Relaxed structures: Cmcm ScSi(001) on Pm-3m RbHgF3(110)

6 cells of ScSi(001) on 4 of RbHgF3(110), with [100] along [1-11]; the film is strained by +1.4% and −3.2% in the plane and +0.9% along its normal. The learned potential PET-MAD placed the film on the substrate, for up to three pairs of terminations. DFT then relaxed up to 6 Å on each side of the interface, with the rest of the substrate held and the rest of the film rigid, and the same atoms of each slab alone.

The interface (84 F, 28 Hg, 28 Rb, 42 Sc and 42 Si atoms), relaxed in r2SCAN+rVV10:
224
Lattice="4.5295 6.4057 0 -13.5885 6.4057 0 0 0 48" pbc="T T F"
F -6.796 4.696 6.821
F -2.267 4.696 6.821
F 2.263 4.696 6.821
F -6.796 11.101 6.821
Hg -2.264 2.96 7.957
Hg -11.323 9.366 7.957
Hg -6.794 9.366 7.957
Hg -2.264 9.366 7.957
Rb -9.056 5.846 8.085
Rb -4.527 5.846 8.085
Rb 0.003 5.846 8.085
Rb -9.056 12.252 8.085
F -4.527 2.865 8.464
F 0.003 2.865 8.464
F -9.056 9.271 8.464
F -4.527 9.271 8.464
F -11.32 7.426 8.85
F -6.791 7.426 8.85
F -2.261 7.426 8.85
F 2.268 7.426 8.85
F -6.807 4.531 9.822
F -2.278 4.531 9.822
F 2.252 4.531 9.822
F -6.807 10.936 9.822
Hg -11.323 6.437 11.005
Hg -6.794 6.437 11.005
Hg -2.264 6.437 11.005
Hg 2.265 6.437 11.005
F 0.001 0.178 11.129
F -9.058 6.584 11.129
F -4.529 6.584 11.129
F 0.001 6.584 11.129
Rb -4.537 3.275 11.253
Rb -0.008 3.275 11.253
Rb -9.067 9.681 11.253
Rb -4.537 9.681 11.253
F -2.265 1.601 12.65
F -6.794 4.804 12.65
F -2.265 4.804 12.65
F 2.265 4.804 12.65
F -11.324 8.007 12.65
F -6.794 8.007 12.65
F -2.265 8.007 12.65
F -6.794 11.21 12.65
Rb 0 0 14.251
Hg -6.794 3.203 14.251
F -4.529 3.203 14.251
Hg -2.265 3.203 14.251
F 0 3.203 14.251
Hg 2.265 3.203 14.251
Rb -9.059 6.406 14.251
Rb -4.529 6.406 14.251
Rb 0 6.406 14.251
F -9.059 9.609 14.251
Hg -6.794 9.609 14.251
F -4.53 9.608 14.251
F -2.265 1.601 15.853
F -6.794 4.804 15.853
F -2.265 4.804 15.853
F 2.265 4.804 15.853
F -11.324 8.007 15.853
F -6.794 8.007 15.853
F -2.265 8.007 15.853
F -6.794 11.21 15.853
F 0 0 17.454
Rb -4.529 3.203 17.454
Rb 0 3.203 17.454
Hg -11.324 6.406 17.454
F -9.059 6.406 17.454
Hg -6.794 6.406 17.454
F -4.529 6.406 17.454
Hg -2.265 6.406 17.454
F 0 6.406 17.454
Hg 2.265 6.406 17.454
Rb -9.059 9.609 17.454
Rb -4.53 9.608 17.454
F -2.265 1.601 19.056
F -6.794 4.804 19.056
F -2.265 4.804 19.056
F 2.265 4.804 19.056
F -11.324 8.007 19.056
F -6.794 8.007 19.056
F -2.265 8.007 19.056
F -6.794 11.21 19.056
Rb 0 0 20.657
Hg -6.794 3.203 20.657
F -4.529 3.203 20.657
Hg -2.265 3.203 20.657
F 0 3.203 20.657
Hg 2.265 3.203 20.657
Rb -9.059 6.406 20.657
Rb -4.529 6.406 20.657
Rb 0 6.406 20.657
F -9.059 9.609 20.657
Hg -6.794 9.609 20.657
F -4.53 9.608 20.657
F -2.265 1.601 22.259
F -6.794 4.804 22.259
F -2.265 4.804 22.259
F 2.265 4.804 22.259
F -11.324 8.007 22.259
F -6.794 8.007 22.259
F -2.265 8.007 22.259
F -6.794 11.21 22.259
F -0.001 6.095 23.642
F -4.547 6.208 23.582
Rb -4.635 3.244 23.656
Rb -4.526 9.611 23.676
Rb -8.794 9.722 23.693
F -8.992 12.655 23.716
Rb -0.085 3.15 23.785
Hg -2.265 6.336 23.85
F -9.125 6.929 23.778
Hg 2.284 6.298 23.868
Hg -6.856 6.403 23.869
Hg -11.301 6.53 23.929
F -2.027 1.565 25.21
F -2.339 8.038 25.242
F -7.414 4.833 25.337
F -6.653 8.193 25.265
F -6.713 11.394 25.5
F -11.616 8.399 25.741
F 2.164 4.86 25.902
F -2.277 4.981 25.87
Rb -4.564 6.713 26.272
Rb 0.115 6.937 26.318
F -4.698 3.49 26.402
Rb 4.467 6.425 26.585
Rb -8.888 6.973 26.609
Hg -5.732 10.055 27.325
Hg -2.385 9.625 27.39
Hg 1.977 3.265 27.611
Hg -3.024 4.168 27.791
F -6.567 6.021 27.881
F -8.918 10.231 27.962
F -2.524 1.53 28.129
F -0.349 4.851 28.101
F -11.249 6.69 28.089
F -4.535 7.34 28.967
F -0.509 7.372 28.965
Sc -4.146 9.249 29.605
Sc -6.191 6.298 29.716
Sc -9.206 10.475 29.849
Sc -3.12 1.766 29.936
Sc -0.857 5.181 29.923
Sc -11.512 7.118 29.925
Si -0.649 0.318 30.09
Si 1.485 3.594 30.054
Si -3.754 4.588 30.099
Si -9.027 5.624 30.054
Si -6.873 8.986 30.137
Si -1.608 8.022 30.23
Si -10.753 9.104 31.82
Sc -0.122 2.284 31.901
Si -2.411 3.749 31.862
Si -7.782 4.848 31.855
Sc 2.157 5.545 31.906
Sc -3.135 6.568 31.913
Si -0.189 7.003 31.935
Sc -8.471 7.627 31.885
Si -5.57 8.101 31.911
Sc -6.147 10.886 31.945
Si -8.52 12.305 31.928
Sc -5.364 3.437 31.955
Si 1.514 3.576 33.734
Si -0.739 0.366 33.796
Sc -3.073 1.84 33.796
Si -3.755 4.65 33.758
Sc -0.807 5.039 33.776
Si -9.017 5.697 33.774
Sc -6.096 6.098 33.761
Sc -11.39 7.182 33.789
Si -1.505 7.855 33.756
Si -6.769 8.893 33.781
Sc -3.829 9.306 33.758
Sc -9.149 10.378 33.794
Sc -0.092 2.291 35.626
Sc -5.377 3.359 35.626
Si -2.421 3.766 35.625
Si -7.705 4.834 35.625
Sc 2.172 5.494 35.626
Sc -3.112 6.562 35.626
Si -0.156 6.969 35.625
Sc -8.396 7.629 35.626
Si -5.441 8.037 35.625
Si -10.725 9.104 35.625
Sc -6.132 10.832 35.626
Si -8.46 12.307 35.625
Si -0.708 0.346 37.449
Sc -3.044 1.81 37.449
Si 1.557 3.549 37.449
Si -3.728 4.616 37.449
Sc -0.779 5.013 37.449
Si -9.012 5.684 37.449
Sc -6.064 6.081 37.449
Sc -11.348 7.148 37.449
Si -1.463 7.819 37.449
Si -6.748 8.887 37.449
Sc -3.799 9.283 37.449
Sc -9.083 10.351 37.449
Sc -0.069 2.284 39.324
Sc -5.354 3.352 39.324
Si -2.42 3.758 39.298
Si -7.704 4.826 39.298
Sc 2.196 5.487 39.324
Sc -3.089 6.555 39.324
Si -0.155 6.961 39.298
Sc -8.373 7.622 39.324
Si -5.439 8.029 39.298
Si -10.724 9.096 39.298
Sc -6.109 10.825 39.324
Si -8.459 12.299 39.298
Sc -3.077 1.829 41.099
Sc -0.812 5.032 41.099
Sc -6.097 6.1 41.099
Sc -11.381 7.168 41.099
Sc -3.832 9.303 41.099
Sc -9.116 10.37 41.099
Si -0.559 0.263 41.211
Si 1.706 3.466 41.211
Si -3.578 4.534 41.211
Si -8.863 5.601 41.211
Si -1.314 7.737 41.211
Si -6.598 8.804 41.211

The strained slab of Cmcm ScSi(001) alone (42 Sc and 42 Si atoms), relaxed in r2SCAN+rVV10:
84
Lattice="4.5295 6.4057 0 -13.5885 6.4057 0 0 0 25.6" pbc="T T F"
Si -0.585 0.294 7.157
Si 1.68 3.497 7.157
Si -3.605 4.565 7.157
Si -8.889 5.632 7.157
Si -1.34 7.767 7.157
Si -6.624 8.835 7.157
Sc -3.108 1.845 7.278
Sc -0.843 5.048 7.278
Sc -6.127 6.115 7.278
Sc -11.412 7.183 7.278
Sc -3.863 9.318 7.278
Sc -9.147 10.386 7.278
Sc -0.091 2.306 9.06
Sc -5.375 3.373 9.06
Si -2.467 3.786 9.075
Si -7.752 4.854 9.075
Sc 2.174 5.508 9.06
Sc -3.111 6.576 9.06
Si -0.202 6.989 9.075
Sc -8.395 7.644 9.06
Si -5.487 8.056 9.075
Si -10.771 9.124 9.075
Sc -6.13 10.847 9.06
Si -8.507 12.327 9.075
Sc -3.09 1.846 10.943
Sc -0.825 5.048 10.943
Sc -6.109 6.116 10.943
Sc -11.394 7.184 10.943
Sc -3.845 9.319 10.943
Sc -9.129 10.387 10.943
Si -0.759 0.385 10.952
Si 1.506 3.588 10.952
Si -3.779 4.656 10.952
Si -9.063 5.723 10.952
Si -1.514 7.859 10.952
Si -6.798 8.926 10.952
Sc -0.116 2.308 12.803
Sc -5.4 3.376 12.803
Si -2.444 3.783 12.802
Si -7.729 4.851 12.802
Sc 2.149 5.511 12.803
Sc -3.135 6.579 12.803
Si -0.179 6.986 12.802
Sc -8.42 7.646 12.803
Si -5.464 8.053 12.802
Si -10.748 9.121 12.802
Sc -6.155 10.849 12.803
Si -8.483 12.324 12.802
Si -0.732 0.363 14.626
Sc -3.067 1.827 14.626
Si 1.533 3.566 14.626
Si -3.751 4.633 14.626
Sc -0.802 5.03 14.626
Si -9.036 5.701 14.626
Sc -6.087 6.098 14.626
Sc -11.371 7.165 14.626
Si -1.487 7.836 14.626
Si -6.771 8.904 14.626
Sc -3.822 9.3 14.626
Sc -9.106 10.368 14.626
Sc -0.093 2.301 16.501
Sc -5.377 3.369 16.501
Si -2.443 3.775 16.475
Si -7.727 4.843 16.475
Sc 2.172 5.504 16.501
Sc -3.112 6.572 16.501
Si -0.178 6.978 16.475
Sc -8.397 7.639 16.501
Si -5.463 8.046 16.475
Si -10.747 9.113 16.475
Sc -6.132 10.842 16.501
Si -8.482 12.316 16.475
Sc -3.1 1.847 18.276
Sc -0.836 5.049 18.276
Sc -6.12 6.117 18.276
Sc -11.404 7.185 18.276
Sc -3.855 9.32 18.276
Sc -9.14 10.387 18.276
Si -0.582 0.28 18.388
Si 1.683 3.483 18.388
Si -3.602 4.551 18.388
Si -8.886 5.619 18.388
Si -1.337 7.754 18.388
Si -6.622 8.821 18.388
